Relaxed structures: Fm-3m CaF2(110) on F-43m CdSe(110)

4 cells of CaF2(110) on 3 of CdSe(110), with [1-10] along [1-1-2]; the film is strained by −2.5% and −2.5% in the plane and +2.3% along its normal. The learned potential PET-MAD placed the film on the substrate, for up to three pairs of terminations. DFT then relaxed up to 6 Å on each side of the interface, with the rest of the substrate held and the rest of the film rigid, and the same atoms of each slab alone.

The strained slab of Fm-3m CaF2(110) alone (40 Ca and 80 F atoms), relaxed in r2SCAN+rVV10:
120
Lattice="4.3211 6.1109 0 -8.6421 6.1109 0 0 0 30.72" pbc="T T F"
F -0.199 3.691 6.526
F -2.307 5.182 6.526
F -4.52 6.747 6.526
F 1.962 6.747 6.526
F -6.628 8.237 6.526
F -0.146 8.237 6.526
F -2.359 9.802 6.526
F -4.467 11.293 6.526
Ca -2.334 2.909 6.691
Ca -6.655 5.965 6.691
Ca -0.173 5.965 6.691
Ca -4.494 9.02 6.691
Ca 0.906 2.909 8.43
Ca -3.415 5.965 8.43
Ca 3.067 5.965 8.43
Ca -1.254 9.02 8.43
F -1.266 2.154 8.522
F -3.403 3.665 8.521
F -5.587 5.209 8.522
F 0.895 5.209 8.522
F -7.724 6.721 8.521
F -1.243 6.721 8.521
F -3.426 8.265 8.522
F -5.564 9.776 8.521
Ca -2.336 2.91 10.48
F -0.159 3.662 10.45
F -2.353 5.214 10.451
Ca -6.657 5.965 10.48
Ca -0.176 5.965 10.48
F -4.48 6.717 10.45
F 2.002 6.717 10.45
F -6.674 8.269 10.451
F -0.193 8.269 10.451
Ca -4.497 9.021 10.48
F -2.319 9.773 10.45
F -4.514 11.325 10.451
F -1.274 2.158 12.415
Ca 0.903 2.91 12.416
F -3.402 3.663 12.415
F -5.595 5.214 12.415
F 0.887 5.213 12.415
Ca -3.418 5.965 12.416
Ca 3.063 5.965 12.416
F -7.723 6.718 12.415
F -1.241 6.718 12.415
F -3.434 8.269 12.415
Ca -1.258 9.021 12.416
F -5.562 9.774 12.415
Ca -2.338 2.91 14.379
F -0.161 3.663 14.378
F -2.354 5.213 14.378
Ca -6.659 5.965 14.379
Ca -0.178 5.965 14.379
F -4.482 6.718 14.378
F 2 6.718 14.378
F -6.675 8.269 14.378
F -0.193 8.269 14.378
Ca -4.499 9.021 14.379
F -2.321 9.774 14.378
F -4.514 11.324 14.378
F -1.274 2.158 16.341
Ca 0.903 2.91 16.342
F -3.402 3.663 16.341
F -5.595 5.214 16.341
F 0.887 5.213 16.341
Ca -3.418 5.965 16.342
Ca 3.063 5.965 16.342
F -7.723 6.718 16.341
F -1.241 6.718 16.341
F -3.434 8.269 16.341
Ca -1.258 9.021 16.342
F -5.562 9.774 16.341
Ca -2.338 2.91 18.305
F -0.161 3.663 18.305
F -2.354 5.213 18.305
Ca -6.659 5.965 18.305
Ca -0.178 5.965 18.305
F -4.482 6.718 18.305
F 2 6.718 18.305
F -6.675 8.269 18.305
F -0.193 8.269 18.305
Ca -4.499 9.021 18.305
F -2.321 9.774 18.305
F -4.514 11.324 18.305
Ca 0.905 2.909 20.248
Ca -3.416 5.965 20.248
Ca 3.065 5.965 20.248
Ca -1.256 9.02 20.248
F -1.272 2.159 20.276
F -3.396 3.66 20.277
F -5.593 5.214 20.276
F 0.888 5.214 20.276
F -7.717 6.715 20.277
F -1.235 6.715 20.277
F -3.433 8.27 20.276
F -5.556 9.771 20.277
F -0.162 3.665 22.21
F -2.346 5.21 22.207
F -4.483 6.72 22.21
F 1.999 6.72 22.21
F -6.667 8.266 22.207
F -0.186 8.266 22.207
F -2.322 9.776 22.21
F -4.507 11.321 22.207
Ca -2.335 2.909 22.304
Ca -6.656 5.965 22.304
Ca -0.175 5.964 22.304
Ca -4.495 9.02 22.304
Ca 0.909 2.909 24.036
Ca -3.412 5.965 24.036
Ca 3.07 5.965 24.036
Ca -1.251 9.02 24.036
F -1.22 2.125 24.217
F -3.438 3.692 24.217
F -5.542 5.18 24.217
F 0.94 5.18 24.217
F -7.759 6.747 24.217
F -1.277 6.747 24.217
F -3.381 8.236 24.217
F -5.598 9.803 24.217
